Relaxed structures from a DFT study of Cl at the coincidence interface of Ir(111) with O-terminated α-quartz SiO2(0001)

They can include metastable forms and reference structures, such as a clean host or a free molecule. Learned potentials proposed many of the starting structures, and made any amorphous part.

A slab (ClIr78O48Si20), relaxed in r2SCAN with the first 25 atoms held:
147
Lattice="9.5154 2.3545 0 -6.7967 7.0634 0 0 0 35.48" pbc="T T F"
Si 3.661 5.939 15.06
Si 1.976 1.242 15.155
Si 6.921 3.018 15.202
Si -1.114 5.531 15.216
O 3.867 4.544 15.885
O -5.101 6.904 15.916
O 6.925 4.425 15.984
O 2.847 6.952 16.038
O -1.066 4.178 16.082
O 1.692 2.418 16.311
O -1.355 6.789 16.251
O 6.952 1.861 16.377
Ir 4.201 4.455 17.87
Ir -5.232 6.776 17.913
Ir 0.219 2.044 17.989
Ir 2.89 2.078 17.992
Ir 5.61 2.068 18.002
Ir 8.272 2.054 17.991
Ir -3.903 4.432 18.013
Ir -1.19 4.361 18.028
Ir 1.52 4.444 18.036
Ir 6.935 4.45 17.953
Ir -2.529 6.747 17.958
Ir 0.112 6.715 18.015
Ir 2.864 6.812 17.964
O -1.039 1.631 6.499
O 3.728 2.915 6.5
O -4.231 4.861 6.526
O 0.683 6.342 6.507
O -1.401 2.829 7.513
O -4.854 6.009 7.458
O 0.127 7.461 7.521
O 3.144 3.933 7.603
Si -0.588 1.525 8.05
Si 4.141 2.726 8.054
Si -3.88 4.88 8.107
Si 0.963 6.186 8.092
O 0.941 1.608 8.489
O 5.607 3.059 8.578
O -2.447 5.326 8.645
O 2.395 6.426 8.742
O 3.526 1.544 8.96
O 0.173 5.121 9.006
O 8.184 2.907 9.09
O 4.988 6.157 9.126
Si 2.059 1.34 9.615
Si 6.705 2.781 9.725
Si -1.277 5.021 9.71
Si 3.526 6.044 9.821
O -4.831 6.916 10.245
O -1.457 3.533 10.307
O -0.257 8.36 10.317
O 3.298 4.565 10.437
O 1.864 2.393 10.826
O 6.532 3.852 10.931
O -1.367 6.075 10.933
O 3.448 7.107 11.032
Si -2.21 2.787 11.529
Si -5.529 6.185 11.521
Si -0.685 7.405 11.542
Si 2.509 3.678 11.554
O -6.774 7.064 12.049
O 1.282 4.5 12.217
O -3.247 3.761 12.279
O 0.669 7.039 12.352
O -1.776 8.105 12.489
O -1.097 2.329 12.595
O 3.567 3.219 12.68
O -4.461 6.012 12.726
Si -0.341 1.057 13.213
Si 1.255 5.793 13.2
Si -3.583 4.847 13.436
Si 4.417 2.132 13.512
O 2.784 5.936 13.696
O 1.009 1.568 13.916
O -2.246 5.497 14.062
O 8.232 2.719 14.317
O 5.637 2.868 14.254
O 0.323 5.649 14.5
O 3.489 1.397 14.611
O 5.119 6.504 14.636
Ir -1.186 1.297 20.098
Ir 4.237 1.305 20.112
Ir 5.589 3.659 20.106
Ir -3.913 6.016 20.123
Ir 1.525 6.013 20.109
Ir 4.231 6.007 20.132
Ir 2.892 8.37 20.095
Ir 1.531 1.281 20.173
Ir -2.567 3.628 20.155
Ir 0.165 3.638 20.183
Ir 2.903 3.653 20.17
Ir -1.207 5.979 20.189
Ir 0.155 8.352 20.219
Ir 0.165 0.496 22.355
Ir -1.202 2.848 22.353
Ir 6.961 2.849 22.385
Ir 1.529 2.851 22.386
Ir 4.241 2.853 22.354
Ir -2.562 5.212 22.377
Ir 0.162 5.204 22.367
Ir 2.889 5.212 22.366
Ir 5.595 5.202 22.376
Ir -3.921 7.551 22.357
Ir -1.189 7.562 22.391
Ir 1.529 7.556 22.357
Ir 4.239 7.552 22.382
Ir 0.167 2.067 24.596
Ir 2.885 2.059 24.598
Ir 5.593 2.071 24.602
Ir 8.316 2.072 24.602
Ir -3.915 4.423 24.606
Ir -1.199 4.419 24.6
Ir 1.524 4.417 24.601
Ir 4.241 4.416 24.606
Ir 6.961 4.418 24.596
Ir -5.27 6.774 24.598
Ir -2.552 6.779 24.596
Ir 0.163 6.779 24.604
Ir 2.881 6.776 24.59
Ir -1.197 1.284 26.796
Ir 1.524 1.283 26.803
Ir 4.243 1.281 26.79
Ir -2.558 3.641 26.798
Ir 0.165 3.636 26.797
Ir 5.6 3.637 26.8
Ir 2.883 3.661 26.848
Ir -3.94 5.98 26.845
Ir -1.194 5.992 26.799
Ir 1.527 5.997 26.791
Ir 4.236 5.992 26.815
Ir 2.882 8.346 26.795
Ir 0.185 8.334 26.857
Ir 0.162 0.543 28.966
Ir -1.195 2.85 28.976
Ir 1.522 2.845 28.982
Ir 4.252 2.839 28.975
Ir 6.951 2.864 28.981
Ir -2.543 5.218 28.977
Ir 0.132 5.182 28.965
Ir 2.883 5.155 29.002
Ir 5.645 5.189 28.97
Ir -3.905 7.575 28.976
Ir -1.21 7.556 28.979
Ir 1.481 7.584 29.001
Ir 4.284 7.591 29.005
Cl 2.891 6.789 30.896

A slab (ClIr78O48Si20), relaxed in r2SCAN with the first 25 atoms held:
147
Lattice="9.5154 2.3545 0 -6.7967 7.0634 0 0 0 35.48" pbc="T T F"
Si 3.661 5.939 15.06
Si 1.976 1.242 15.155
Si 6.921 3.018 15.202
Si -1.114 5.531 15.216
O 3.867 4.544 15.885
O -5.101 6.904 15.916
O 6.925 4.425 15.984
O 2.847 6.952 16.038
O -1.066 4.178 16.082
O 1.692 2.418 16.311
O -1.355 6.789 16.251
O 6.952 1.861 16.377
Ir 4.201 4.455 17.87
Ir -5.232 6.776 17.913
Ir 0.219 2.044 17.989
Ir 2.89 2.078 17.992
Ir 5.61 2.068 18.002
Ir 8.272 2.054 17.991
Ir -3.903 4.432 18.013
Ir -1.19 4.361 18.028
Ir 1.52 4.444 18.036
Ir 6.935 4.45 17.953
Ir -2.529 6.747 17.958
Ir 0.112 6.715 18.015
Ir 2.864 6.812 17.964
O -1.04 1.635 6.498
O 3.728 2.912 6.497
O -4.23 4.862 6.524
O 0.682 6.348 6.507
O -1.401 2.831 7.512
O -4.855 6.008 7.458
O 0.128 7.464 7.524
O 3.144 3.932 7.598
Si -0.589 1.527 8.049
Si 4.141 2.725 8.051
Si -3.88 4.879 8.105
Si 0.963 6.188 8.092
O 0.94 1.609 8.488
O 5.606 3.058 8.576
O -2.447 5.327 8.645
O 2.396 6.424 8.74
O 3.525 1.544 8.958
O 0.173 5.122 9.003
O 8.184 2.909 9.089
O 4.989 6.154 9.122
Si 2.058 1.341 9.614
Si 6.704 2.782 9.723
Si -1.277 5.022 9.708
Si 3.527 6.042 9.819
O -4.832 6.916 10.244
O -1.456 3.534 10.306
O -0.256 8.362 10.317
O 3.299 4.563 10.435
O 1.864 2.393 10.825
O 6.529 3.854 10.928
O -1.367 6.076 10.931
O 3.451 7.105 11.03
Si -2.21 2.787 11.527
Si -5.528 6.184 11.52
Si -0.685 7.406 11.542
Si 2.51 3.678 11.553
O -6.774 7.06 12.05
O 1.283 4.501 12.215
O -3.245 3.76 12.28
O 0.668 7.04 12.353
O -1.778 8.105 12.487
O -1.096 2.326 12.591
O 3.568 3.219 12.679
O -4.46 6.011 12.724
Si -0.341 1.055 13.212
Si 1.255 5.793 13.199
Si -3.582 4.847 13.436
Si 4.417 2.132 13.511
O 2.784 5.936 13.696
O 1.009 1.567 13.915
O -2.246 5.497 14.062
O 8.232 2.719 14.317
O 5.637 2.867 14.254
O 0.323 5.647 14.499
O 3.489 1.397 14.611
O 5.119 6.504 14.636
Ir -1.189 1.298 20.098
Ir 4.239 1.307 20.119
Ir 5.591 3.657 20.107
Ir -3.913 6.015 20.116
Ir 1.524 6.016 20.109
Ir 4.231 6.01 20.134
Ir 2.891 8.371 20.097
Ir 1.535 1.281 20.174
Ir -2.565 3.631 20.157
Ir 0.167 3.637 20.181
Ir 2.903 3.657 20.163
Ir -1.208 5.98 20.19
Ir 0.16 8.355 20.215
Ir 0.168 0.498 22.353
Ir -1.201 2.849 22.351
Ir 1.53 2.85 22.381
Ir 4.24 2.851 22.354
Ir 6.96 2.85 22.382
Ir -2.561 5.213 22.376
Ir 0.16 5.202 22.365
Ir 2.89 5.211 22.364
Ir 5.596 5.205 22.374
Ir -3.919 7.552 22.361
Ir -1.193 7.561 22.393
Ir 1.529 7.557 22.356
Ir 4.242 7.554 22.384
Ir 0.165 2.068 24.593
Ir 2.884 2.07 24.605
Ir 5.601 2.071 24.609
Ir 8.317 2.07 24.602
Ir -3.915 4.415 24.603
Ir -1.195 4.419 24.602
Ir 1.524 4.42 24.595
Ir 4.242 4.418 24.596
Ir 6.965 4.419 24.599
Ir -5.278 6.776 24.595
Ir -2.553 6.778 24.602
Ir 0.168 6.777 24.595
Ir 2.882 6.774 24.596
Ir -1.192 1.286 26.79
Ir 1.536 1.279 26.824
Ir 4.231 1.275 26.814
Ir 0.166 3.638 26.798
Ir 2.882 3.639 26.807
Ir 5.598 3.642 26.794
Ir -2.556 3.657 26.817
Ir -3.918 5.991 26.784
Ir -1.199 5.987 26.82
Ir 1.526 5.995 26.789
Ir 4.238 6.002 26.835
Ir 0.166 8.344 26.81
Ir 2.894 8.342 26.813
Ir 0.132 0.518 28.962
Ir -1.185 2.84 28.969
Ir 1.519 2.872 28.981
Ir 4.249 2.864 28.97
Ir 6.959 2.857 28.973
Ir -2.537 5.201 29.007
Ir 0.181 5.204 28.973
Ir 2.871 5.195 28.979
Ir 5.61 5.171 28.967
Ir 4.228 7.545 29.012
Ir -3.92 7.582 29.006
Ir -1.162 7.58 28.966
Ir 1.516 7.559 28.971
Cl -3.904 6.007 30.949

A slab (ClIr78O48Si20), relaxed in r2SCAN with the first 25 atoms held:
147
Lattice="9.5154 2.3545 0 -6.7967 7.0634 0 0 0 35.48" pbc="T T F"
Si 3.661 5.939 15.06
Si 1.976 1.242 15.155
Si 6.921 3.018 15.202
Si -1.114 5.531 15.216
O 3.867 4.544 15.885
O -5.101 6.904 15.916
O 6.925 4.425 15.984
O 2.847 6.952 16.038
O -1.066 4.178 16.082
O 1.692 2.418 16.311
O -1.355 6.789 16.251
O 6.952 1.861 16.377
Ir 4.201 4.455 17.87
Ir -5.232 6.776 17.913
Ir 0.219 2.044 17.989
Ir 2.89 2.078 17.992
Ir 5.61 2.068 18.002
Ir 8.272 2.054 17.991
Ir -3.903 4.432 18.013
Ir -1.19 4.361 18.028
Ir 1.52 4.444 18.036
Ir 6.935 4.45 17.953
Ir -2.529 6.747 17.958
Ir 0.112 6.715 18.015
Ir 2.864 6.812 17.964
O -1.039 1.632 6.498
O 3.728 2.915 6.5
O -4.23 4.86 6.525
O 0.683 6.343 6.506
O -1.4 2.829 7.512
O -4.854 6.009 7.457
O 0.127 7.461 7.521
O 3.144 3.933 7.602
Si -0.587 1.526 8.05
Si 4.141 2.726 8.053
Si -3.88 4.879 8.106
Si 0.962 6.186 8.092
O 0.942 1.607 8.488
O 5.607 3.059 8.578
O -2.447 5.326 8.645
O 2.395 6.425 8.742
O 3.526 1.544 8.96
O 0.173 5.121 9.005
O 8.185 2.908 9.09
O 4.988 6.157 9.125
Si 2.059 1.34 9.615
Si 6.705 2.781 9.725
Si -1.278 5.021 9.709
Si 3.526 6.043 9.821
O -4.831 6.916 10.245
O -1.457 3.533 10.307
O -0.257 8.361 10.317
O 3.298 4.565 10.436
O 1.864 2.393 10.826
O 6.531 3.853 10.931
O -1.367 6.075 10.931
O 3.448 7.106 11.032
Si -2.21 2.787 11.529
Si -5.529 6.185 11.52
Si -0.684 7.406 11.542
Si 2.509 3.678 11.553
O -6.774 7.063 12.049
O 1.282 4.5 12.217
O -3.247 3.761 12.279
O 0.669 7.039 12.351
O -1.776 8.104 12.489
O -1.097 2.328 12.594
O 3.568 3.219 12.679
O -4.461 6.011 12.726
Si -0.341 1.056 13.212
Si 1.255 5.793 13.199
Si -3.583 4.847 13.436
Si 4.418 2.132 13.511
O 2.785 5.936 13.696
O 1.009 1.568 13.916
O -2.246 5.497 14.062
O 8.232 2.718 14.316
O 5.637 2.868 14.254
O 0.323 5.649 14.499
O 3.489 1.397 14.611
O 5.119 6.504 14.637
Ir -1.184 1.296 20.102
Ir 4.238 1.306 20.116
Ir 5.585 3.659 20.106
Ir -3.918 6.012 20.122
Ir 1.524 6.019 20.116
Ir 4.231 6.006 20.132
Ir 2.892 8.372 20.091
Ir 1.534 1.281 20.174
Ir -2.567 3.63 20.153
Ir 0.167 3.638 20.18
Ir 2.901 3.655 20.165
Ir -1.208 5.982 20.188
Ir 0.156 8.356 20.213
Ir 0.162 0.5 22.351
Ir -1.203 2.852 22.352
Ir 1.526 2.852 22.383
Ir 4.241 2.851 22.356
Ir 6.959 2.851 22.386
Ir -2.559 5.213 22.374
Ir 0.157 5.201 22.366
Ir 2.887 5.209 22.368
Ir 5.597 5.203 22.374
Ir -3.917 7.553 22.362
Ir -1.19 7.561 22.395
Ir 1.524 7.555 22.354
Ir 4.243 7.554 22.378
Ir 0.163 2.063 24.601
Ir 2.883 2.065 24.602
Ir 5.601 2.071 24.605
Ir 8.319 2.064 24.593
Ir -3.921 4.425 24.606
Ir -1.199 4.418 24.595
Ir 1.524 4.424 24.601
Ir 4.239 4.421 24.599
Ir 6.96 4.418 24.6
Ir -5.284 6.779 24.586
Ir -2.563 6.776 24.604
Ir 0.17 6.778 24.604
Ir 2.888 6.782 24.589
Ir -1.196 1.309 26.837
Ir 1.524 1.282 26.801
Ir 4.242 1.28 26.793
Ir -2.556 3.644 26.798
Ir 0.159 3.638 26.797
Ir 2.881 3.639 26.805
Ir 5.6 3.639 26.799
Ir -3.899 5.979 26.846
Ir -1.194 5.99 26.8
Ir 1.501 5.984 26.831
Ir 4.238 5.993 26.812
Ir 0.166 8.349 26.814
Ir 2.882 8.351 26.787
Ir 0.173 0.488 28.974
Ir -1.191 2.803 28.998
Ir 1.561 2.839 28.971
Ir 6.958 2.848 28.98
Ir 4.243 2.852 28.977
Ir -2.6 5.236 29.003
Ir 0.207 5.234 28.996
Ir 2.889 5.213 28.978
Ir 5.571 5.186 28.968
Ir -3.922 7.571 28.977
Ir -1.198 7.604 28.968
Ir 1.534 7.577 28.975
Ir 4.224 7.56 28.979
Cl -1.198 4.432 30.89

A slab (ClIr77O48Si20), relaxed in r2SCAN with the first 25 atoms held:
146
Lattice="9.5154 2.3545 0 -6.7967 7.0634 0 0 0 35.48" pbc="T T F"
Si 3.661 5.939 15.06
Si 1.976 1.242 15.155
Si 6.921 3.018 15.202
Si -1.114 5.531 15.216
O 3.867 4.544 15.885
O -5.101 6.904 15.916
O 6.925 4.425 15.984
O 2.847 6.952 16.038
O -1.066 4.178 16.082
O 1.692 2.418 16.311
O -1.355 6.789 16.251
O 6.952 1.861 16.377
Ir 4.201 4.455 17.87
Ir -5.232 6.776 17.913
Ir 0.219 2.044 17.989
Ir 2.89 2.078 17.992
Ir 5.61 2.068 18.002
Ir 8.272 2.054 17.991
Ir -3.903 4.432 18.013
Ir -1.19 4.361 18.028
Ir 1.52 4.444 18.036
Ir 6.935 4.45 17.953
Ir -2.529 6.747 17.958
Ir 0.112 6.715 18.015
Ir 2.864 6.812 17.964
Cl 4.885 3.761 5.601
O 1.199 5.234 6.345
O -0.968 1.67 6.416
O 4.244 2.425 6.419
O -4.159 4.629 6.621
O 0.749 6.418 6.961
O -1.372 2.909 7.341
O -4.652 5.923 7.39
Si -0.786 1.547 8.026
Si 3.822 2.839 7.957
O 2.648 3.926 7.994
Si 1.614 5.225 7.999
Si -3.702 4.848 8.17
O 3.274 1.475 8.643
O -2.215 5.263 8.562
O 0.656 1.497 8.677
O 5.138 3.269 8.802
O 2.552 6.327 8.762
O 7.752 2.98 8.876
O 0.388 4.81 9.002
O 5.148 6.282 9.316
Si 1.976 1.361 9.584
Si 6.391 2.894 9.736
Si -1.066 4.923 9.66
Si 3.638 6.117 9.926
O -1.431 3.479 10.306
O -4.755 6.985 10.321
O -0.457 8.459 10.317
O 1.952 2.501 10.725
O 3.449 4.698 10.668
O -1.183 6.02 10.845
O 6.467 3.909 11
O 3.422 7.237 11.06
Si -2.241 2.838 11.548
Si -0.67 7.4 11.505
Si 2.564 3.712 11.588
Si -5.525 6.286 11.565
O 0.024 0.139 12.026
O -3.26 3.875 12.242
O 1.296 4.492 12.243
O 0.707 7.076 12.311
O -1.778 7.982 12.53
O -1.172 2.4 12.677
O 3.555 3.128 12.717
O -4.513 6.081 12.818
Si -0.361 1.133 13.233
Si 1.256 5.819 13.177
Si 4.431 2.051 13.521
Si -3.607 4.892 13.452
O 2.781 5.949 13.701
O 1.003 1.619 13.936
O -2.267 5.51 14.092
O 8.249 2.738 14.335
O 5.647 2.815 14.252
O 0.305 5.683 14.473
O 3.5 1.353 14.647
O 5.122 6.492 14.641
Ir -1.187 1.299 20.094
Ir 4.236 1.305 20.116
Ir 5.587 3.658 20.104
Ir -3.915 6.014 20.117
Ir 1.528 6.011 20.115
Ir 4.231 6.006 20.132
Ir 2.894 8.37 20.095
Ir 1.53 1.28 20.174
Ir -2.567 3.631 20.154
Ir 0.166 3.642 20.189
Ir 2.897 3.653 20.171
Ir -1.207 5.984 20.188
Ir 0.159 8.355 20.21
Ir -1.203 2.846 22.348
Ir 0.162 0.496 22.351
Ir 1.52 2.846 22.391
Ir 4.243 2.85 22.351
Ir 6.96 2.847 22.387
Ir -2.561 5.213 22.372
Ir 0.16 5.213 22.374
Ir 2.898 5.205 22.376
Ir 5.598 5.199 22.372
Ir -3.918 7.552 22.358
Ir -1.192 7.566 22.39
Ir 1.526 7.559 22.352
Ir 4.24 7.554 22.379
Ir 0.166 2.065 24.594
Ir 2.888 2.067 24.603
Ir 5.605 2.073 24.606
Ir 8.314 2.074 24.598
Ir -3.917 4.417 24.6
Ir -1.201 4.415 24.599
Ir 1.523 4.419 24.61
Ir 4.241 4.423 24.597
Ir 6.963 4.415 24.596
Ir -5.277 6.775 24.591
Ir -2.555 6.776 24.599
Ir 0.164 6.776 24.595
Ir 2.882 6.78 24.593
Ir 1.529 1.283 26.791
Ir 4.273 1.3 26.805
Ir -2.556 3.608 26.807
Ir 0.162 3.632 26.788
Ir 2.886 3.64 26.798
Ir -3.918 5.99 26.802
Ir -1.193 5.99 26.786
Ir 1.52 6 26.78
Ir 4.236 5.993 26.8
Ir 2.851 8.365 26.803
Ir 5.635 3.627 26.854
Ir 8.29 3.614 26.852
Ir 0.158 8.389 26.878
Ir 0.211 0.495 28.942
Ir -1.168 2.884 28.947
Ir 4.195 2.856 28.947
Ir 5.588 5.252 28.945
Ir -1.224 7.52 28.946
Ir 1.544 7.521 28.949
Ir 1.526 2.837 28.972
Ir -2.534 5.209 28.976
Ir 0.147 5.208 28.966
Ir 2.896 5.219 28.97
Ir 4.226 7.544 28.98
Ir -3.92 7.579 28.976

A slab (Ir78O48Si20), relaxed in r2SCAN with the first 25 atoms held:
146
Lattice="9.5154 2.3545 0 -6.7967 7.0634 0 0 0 35.48" pbc="T T F"
Si 3.661 5.939 15.06
Si 1.976 1.242 15.155
Si 6.921 3.018 15.202
Si -1.114 5.531 15.216
O 3.867 4.544 15.885
O -5.101 6.904 15.916
O 6.925 4.425 15.984
O 2.847 6.952 16.038
O -1.066 4.178 16.082
O 1.692 2.418 16.311
O -1.355 6.789 16.251
O 6.952 1.861 16.377
Ir 4.201 4.455 17.87
Ir -5.232 6.776 17.913
Ir 0.219 2.044 17.989
Ir 2.89 2.078 17.992
Ir 5.61 2.068 18.002
Ir 8.272 2.054 17.991
Ir -3.903 4.432 18.013
Ir -1.19 4.361 18.028
Ir 1.52 4.444 18.036
Ir 6.935 4.45 17.953
Ir -2.529 6.747 17.958
Ir 0.112 6.715 18.015
Ir 2.864 6.812 17.964
O -0.82 1.668 6.385
O 4.419 2.469 6.38
O 1.225 5.582 6.518
O -4.245 4.694 6.638
O 0.472 6.647 6.649
O -1.187 2.927 7.274
O -4.724 5.97 7.445
Si 3.892 2.729 7.832
O 2.614 3.795 7.901
Si -0.74 1.534 8.006
Si 1.7 5.077 8.092
Si -3.736 4.896 8.172
O -2.229 5.269 8.53
O 3.296 1.429 8.646
O 0.656 1.432 8.74
O 7.7 3.04 8.803
O 2.547 6.278 8.756
O 5.07 3.271 8.85
O 0.362 4.851 8.956
O 5.143 6.312 9.323
Si 2.018 1.347 9.594
Si -1.091 4.954 9.641
Si 6.371 2.923 9.711
Si 3.644 6.134 9.94
O -1.423 3.515 10.302
O -0.402 8.492 10.317
O -4.701 6.991 10.373
O 1.968 2.518 10.709
O 3.439 4.722 10.677
O -1.181 6.062 10.807
O 6.478 3.938 10.978
O 3.394 7.273 11.04
Si -2.236 2.86 11.538
Si -0.656 7.43 11.489
Si 2.569 3.716 11.592
Si -5.526 6.302 11.581
O 0.024 0.164 12.02
O -3.26 3.896 12.232
O 1.296 4.493 12.241
O 0.704 7.075 12.31
O -1.776 8 12.511
O -1.172 2.422 12.673
O 3.557 3.141 12.724
O -4.546 6.069 12.851
Si -0.365 1.153 13.231
Si 1.254 5.82 13.177
Si 4.432 2.054 13.518
Si -3.611 4.891 13.459
O 2.781 5.953 13.7
O 0.999 1.63 13.941
O -2.269 5.514 14.094
O 8.246 2.749 14.327
O 5.646 2.812 14.257
O 0.305 5.683 14.472
O 3.497 1.348 14.636
O 5.13 6.475 14.645
Ir -1.188 1.298 20.098
Ir 4.237 1.304 20.117
Ir 5.587 3.657 20.107
Ir -3.915 6.014 20.118
Ir 1.524 6.014 20.111
Ir 4.23 6.008 20.134
Ir 2.892 8.371 20.096
Ir 1.531 1.28 20.175
Ir -2.567 3.63 20.155
Ir 0.165 3.637 20.182
Ir 2.901 3.655 20.164
Ir -1.208 5.981 20.19
Ir 0.158 8.353 20.215
Ir 0.162 0.497 22.354
Ir -1.203 2.848 22.352
Ir 1.527 2.85 22.383
Ir 6.958 2.848 22.384
Ir 4.24 2.85 22.355
Ir -2.562 5.212 22.375
Ir 0.159 5.202 22.366
Ir 2.888 5.209 22.366
Ir 5.595 5.2 22.375
Ir -3.921 7.552 22.36
Ir -1.193 7.562 22.394
Ir 1.525 7.556 22.358
Ir 4.239 7.553 22.383
Ir 0.163 2.065 24.597
Ir 2.882 2.067 24.604
Ir 5.598 2.067 24.607
Ir 8.317 2.071 24.6
Ir -3.919 4.419 24.602
Ir -1.2 4.418 24.601
Ir 1.521 4.419 24.598
Ir 4.24 4.419 24.601
Ir 6.958 4.42 24.597
Ir -5.277 6.773 24.594
Ir -2.56 6.774 24.601
Ir 0.164 6.775 24.6
Ir 2.881 6.775 24.595
Ir -1.199 1.284 26.803
Ir 1.521 1.282 26.811
Ir 4.24 1.28 26.801
Ir -2.56 3.641 26.805
Ir 0.161 3.635 26.804
Ir 2.879 3.637 26.813
Ir 5.597 3.638 26.807
Ir -3.921 5.99 26.812
Ir -1.195 5.991 26.807
Ir 1.522 5.994 26.795
Ir 4.237 5.99 26.821
Ir 0.163 8.346 26.823
Ir 2.88 8.348 26.8
Ir 0.161 0.499 28.976
Ir -1.198 2.849 28.975
Ir 1.521 2.857 28.983
Ir 4.241 2.85 28.975
Ir 6.956 2.857 28.981
Ir -2.555 5.214 28.978
Ir 0.163 5.203 28.975
Ir 2.876 5.206 28.98
Ir 5.606 5.207 28.98
Ir -3.915 7.562 28.978
Ir -1.199 7.557 28.979
Ir 1.526 7.562 28.977
Ir 4.236 7.559 28.982

A slab (ClIr77O48Si20), relaxed in r2SCAN with the first 25 atoms held:
146
Lattice="9.5154 2.3545 0 -6.7967 7.0634 0 0 0 35.48" pbc="T T F"
Si 3.661 5.939 15.06
Si 1.976 1.242 15.155
Si 6.921 3.018 15.202
Si -1.114 5.531 15.216
O 3.867 4.544 15.885
O -5.101 6.904 15.916
O 6.925 4.425 15.984
O 2.847 6.952 16.038
O -1.066 4.178 16.082
O 1.692 2.418 16.311
O -1.355 6.789 16.251
O 6.952 1.861 16.377
Ir 4.201 4.455 17.87
Ir -5.232 6.776 17.913
Ir 0.219 2.044 17.989
Ir 2.89 2.078 17.992
Ir 5.61 2.068 18.002
Ir 8.272 2.054 17.991
Ir -3.903 4.432 18.013
Ir -1.19 4.361 18.028
Ir 1.52 4.444 18.036
Ir 6.935 4.45 17.953
Ir -2.529 6.747 17.958
Ir 0.112 6.715 18.015
Ir 2.864 6.812 17.964
O -1.041 1.633 6.498
O 3.728 2.913 6.498
O -4.233 4.865 6.525
O 0.678 6.351 6.508
O -1.401 2.83 7.512
O -4.856 6.012 7.46
O 0.124 7.466 7.527
O 3.144 3.932 7.6
Si -0.588 1.526 8.049
Si 4.141 2.726 8.052
Si -3.882 4.881 8.107
Si 0.96 6.19 8.093
O 0.941 1.608 8.487
O 5.607 3.059 8.577
O -2.448 5.326 8.645
O 2.394 6.426 8.741
O 3.526 1.544 8.96
O 0.172 5.122 9.004
O 8.184 2.909 9.09
O 4.987 6.156 9.123
Si 2.058 1.341 9.614
Si 6.704 2.782 9.724
Si -1.278 5.022 9.709
Si 3.525 6.043 9.82
O -4.832 6.916 10.244
O -1.457 3.534 10.307
O -0.256 8.362 10.318
O 3.297 4.565 10.436
O 1.864 2.393 10.826
O 6.531 3.854 10.93
O -1.367 6.076 10.931
O 3.448 7.106 11.031
Si -2.21 2.788 11.529
Si -5.529 6.185 11.52
Si -0.685 7.406 11.542
Si 2.509 3.678 11.553
O -6.774 7.063 12.049
O 1.282 4.5 12.217
O -3.247 3.761 12.279
O 0.669 7.038 12.352
O -1.776 8.104 12.489
O -1.097 2.328 12.594
O 3.568 3.219 12.678
O -4.462 6.012 12.725
Si -0.341 1.056 13.212
Si 1.255 5.793 13.2
Si -3.583 4.847 13.436
Si 4.417 2.132 13.511
O 2.785 5.936 13.696
O 1.009 1.568 13.916
O -2.246 5.497 14.062
O 8.232 2.719 14.317
O 5.637 2.867 14.254
O 0.323 5.649 14.5
O 3.489 1.397 14.611
O 5.119 6.505 14.637
Ir -1.188 1.3 20.093
Ir 4.238 1.304 20.114
Ir 5.583 3.655 20.11
Ir -3.917 6.016 20.116
Ir 1.528 6.012 20.116
Ir 4.231 6.007 20.132
Ir 2.893 8.373 20.094
Ir 1.529 1.285 20.18
Ir -2.567 3.632 20.155
Ir 0.165 3.643 20.186
Ir 2.898 3.655 20.166
Ir -1.209 5.983 20.188
Ir 0.159 8.354 20.21
Ir -1.202 2.846 22.347
Ir 4.244 2.848 22.348
Ir 0.161 0.493 22.351
Ir 1.519 2.842 22.386
Ir 6.963 2.846 22.387
Ir -2.561 5.212 22.371
Ir 0.16 5.215 22.373
Ir 2.898 5.207 22.377
Ir 5.599 5.201 22.373
Ir -3.92 7.548 22.36
Ir -1.191 7.566 22.39
Ir 1.527 7.558 22.354
Ir 4.238 7.553 22.382
Ir 0.171 2.066 24.596
Ir 2.901 2.073 24.586
Ir 5.607 2.071 24.611
Ir 8.315 2.073 24.593
Ir -3.915 4.417 24.599
Ir -1.198 4.415 24.597
Ir 1.525 4.404 24.59
Ir 4.24 4.423 24.599
Ir 6.964 4.414 24.598
Ir -5.277 6.779 24.6
Ir -2.558 6.776 24.597
Ir 0.166 6.771 24.596
Ir 2.879 6.777 24.603
Ir 1.505 1.275 26.825
Ir 4.264 1.301 26.796
Ir -2.558 3.61 26.801
Ir 0.161 3.639 26.782
Ir 2.873 3.637 26.786
Ir 8.293 3.613 26.846
Ir -3.923 5.994 26.798
Ir -1.194 5.992 26.778
Ir 1.518 6.021 26.813
Ir 4.231 5.995 26.797
Ir 2.848 8.367 26.805
Ir 5.631 3.626 26.852
Ir 0.161 8.385 26.874
Ir -1.18 2.914 28.94
Ir 4.192 2.86 28.94
Ir 5.595 5.236 28.944
Ir -1.263 7.513 28.939
Ir 0.207 0.521 28.987
Ir 1.525 2.856 28.967
Ir -2.544 5.209 28.976
Ir 0.141 5.209 28.959
Ir 2.902 5.203 28.962
Ir 1.519 7.503 29
Ir 4.275 7.521 28.967
Ir -3.913 7.583 28.971
Cl 1.694 9.029 30.812
